Computed properties of Sc2ZnTiO6 (R-3)

This crystal was built from La2ZnPtO6 (R-3; itself a constructed crystal) by replacing Pt by Ti, then replacing La by Sc.

Our DFT code relaxed the cell in r2SCAN, with our DFT code's soft PAW datasets, plane waves to 500 eV, Gaussian smearing of 0.02 eV. A copy was also relaxed with the hybrid HSE06 (our DFT code), PBEsol (our DFT code) and the machine-learned potential SevenNet-0.

Computing times, on virtual CPUs of a shared AMD EPYC server
Method | k-points | One run
r2SCAN (our DFT code) | 5×5×5 | 23 s on 1 CPU
PBEsol (our DFT code) | 5×5×5 | 17 s on 1 CPU
r2SCAN+D3(BJ)-ATM (our DFT code) | 5×5×5 | 15 s on 1 CPU
MS-B86bl (VASP) | 5×5×5 | not given
HSE06 (our DFT code) | 3×3×3 | 33 s on 1 CPU
B1WC (VASP) | 3×3×3 | not given
SevenNet-0 | n/a | under 1 s on 1 CPU
One run is the wall time to compute the 10-atom cell from scratch, at fixed geometry with those k-points, plus any analysis of its bands, orbitals and charges, which differs between methods. Semilocal runs correct the energies, forces and stresses of HSE06 (our DFT code) and B1WC (VASP) for a coarse k-mesh, and a single run's time leaves them out.

A static permittivity above about 25 can be sensitive to the pseudopotential for Ti. Programs then differ by 10 to 40%, and two that agree can share an error. The HSE06 k-mesh is coarse, which can put its gap about 0.05 eV off.

data_Sc2ZnTiO6
_symmetry_space_group_name_H-M 'R-3'
_symmetry_Int_Tables_number 148
_cell_length_a 5.305
_cell_length_b 5.305
_cell_length_c 13.819
_cell_angle_alpha 90
_cell_angle_beta 90
_cell_angle_gamma 120
loop_
_atom_site_label
_atom_site_fract_x
_atom_site_fract_y
_atom_site_fract_z
O1 0.0542 0.3682 0.078
Zn1 0 0 0
Sc1 0 0 0.292
Ti1 0 0 0.5

Sc has 6 O at 2.03 to 2.25 Å; Ti has 6 O at 1.96 Å; Zn has 6 O at 2.12 Å.

At 0 K, r2SCAN finds no imaginary vibration at the zone centre.

Property | r2SCAN | HSE06 | PBEsol | SevenNet-0
Band gap (eV) | 3.39 | 4.79 | 2.97 | n/a
Formation energy (eV/atom) | −3.157 | −3.044 | −2.955 | −2.915
Volume per atom (Å³) | 11.23 | 11.24 | 11.13 | 11.57
Mean static permittivity | 32.4 | n/a | 34.3 | n/a
Bulk modulus (GPa) | n/a | 158 | 154 | 142
Harmonic-mean hole mass (m_e) | 1.10 | 1.07 | 1.06 | n/a
Mean electronic permittivity | 4.92 | n/a | 5.42 | n/a

In r2SCAN the gap is nearly direct; the valence edge is mainly O p; the conduction edge is mainly Ti d.